Relaxed point defects in Mg2Zr5O12 (P1)

Each is one defect in a periodic cell, named by the atoms that it adds and removes. Nearby atoms may have rearranged, and its site needn't be the most stable one. Unless it was free, the lattice is the bulk crystal's, which may come from another functional.

One O vacancy (Mg12O71Zr30), relaxed in r2SCAN:
113
Lattice="6.1846 7.1559 -6.0463 4.2305 19.1261 -6.0351 17.3911 6.0227 -0.1404" pbc="T T T"
O 15.788 27.374 -11.574
Zr 19.969 27.893 -11.569
O 13.793 25.643 -11.054
Zr 15.824 25.258 -10.877
O 16.171 23.353 -10.195
O 10.051 23.336 -10.144
Zr 23.169 28.207 -9.968
Zr 11.898 22.198 -9.883
O 23.378 26.205 -9.877
O 12.113 20.191 -9.782
O 17.263 26.181 -9.809
O 8.069 21.713 -9.463
O 14.193 21.719 -9.511
Mg 13.961 19.715 -9.088
Mg 19.111 25.714 -9.123
Mg 7.834 19.714 -9.025
O 16.029 19.17 -8.801
O 21.115 25.21 -8.778
O 13.736 17.72 -8.666
O 9.842 19.218 -8.678
O 12.766 23.702 -8.663
O 18.886 23.708 -8.717
O 7.624 17.709 -8.634
Zr 21.183 23.228 -8.355
Zr 9.902 17.235 -8.261
Zr 16.032 17.212 -8.31
Zr 15.059 23.22 -8.305
O 16.903 22.056 -8.067
O 23.035 22.088 -8.118
O 11.746 16.087 -8.009
O 10.783 22.06 -8.015
Mg 17.091 20.174 -7.294
Mg 23.213 20.207 -7.333
Mg 22.231 26.183 -7.33
O 14.009 13.816 -7.177
Mg 11.931 14.195 -7.224
O 13.053 19.801 -7.179
O 19.155 19.815 -7.222
Mg 10.968 20.19 -7.22
O 7.893 13.804 -7.132
O 6.906 19.782 -7.136
Zr 12.939 17.539 -6.76
Zr 19.074 17.563 -6.82
Zr 18.096 23.529 -6.814
Zr 7.802 11.538 -6.711
Zr 6.827 17.531 -6.723
O 14.967 16.65 -6.565
O 21.115 16.672 -6.626
O 17.119 18.101 -6.571
O 23.248 18.13 -6.618
O 14.022 22.641 -6.574
O 20.138 22.646 -6.625
O 22.264 24.108 -6.611
O 9.874 10.658 -6.487
O 11.977 12.116 -6.531
O 8.867 16.646 -6.535
O 10.986 18.141 -6.513
O 16.707 14.174 -5.677
O 22.83 14.192 -5.718
O 15.742 20.155 -5.681
O 21.855 20.175 -5.711
O 13.793 9.77 -5.562
O 10.582 14.164 -5.614
Zr 20.869 14.764 -5.582
O 18.908 15.769 -5.628
Zr 19.892 20.752 -5.563
O 17.954 21.769 -5.574
Zr 9.577 8.751 -5.451
O 7.648 9.77 -5.486
Zr 8.631 14.736 -5.475
Zr 14.742 14.75 -5.524
O 6.681 15.756 -5.488
O 12.79 15.762 -5.538
O 14.712 12.506 -5.062
O 20.832 12.525 -5.113
O 13.728 18.503 -5.053
O 19.85 18.512 -5.107
O 8.582 12.501 -5.01
Zr 16.743 12.122 -4.913
Zr 15.758 18.103 -4.9
Zr 5.471 6.114 -4.813
Zr 4.493 12.102 -4.809
Zr 10.602 12.053 -4.845
O 17.104 10.218 -4.208
O 16.116 16.201 -4.202
O 4.842 10.199 -4.105
Zr 12.825 9.069 -3.901
Zr 11.827 15.03 -3.889
Zr 17.958 15.067 -3.943
Zr 6.669 9.065 -3.833
O 12.064 13.028 -3.815
O 18.178 13.063 -3.838
O 6.902 7.062 -3.739
O 8.994 8.574 -3.456
O 15.121 8.598 -3.527
O 14.127 14.578 -3.519
O 2.853 8.582 -3.441
Mg 13.901 12.573 -3.09
Mg 2.634 6.571 -2.987
Mg 8.748 6.575 -3.031
O 10.756 6.081 -2.689
O 13.696 10.578 -2.668
O 15.915 12.076 -2.738
O 2.43 4.557 -2.56
O 4.64 6.069 -2.641
Zr 15.979 10.095 -2.315
Zr 4.71 4.088 -2.213
O 17.826 8.946 -2.067
O 11.671 8.956 -2.096
Mg 11.882 7.058 -1.254
O 13.957 6.673 -1.186
Zr 7.736 4.393 -0.722
O 11.92 4.975 -0.539
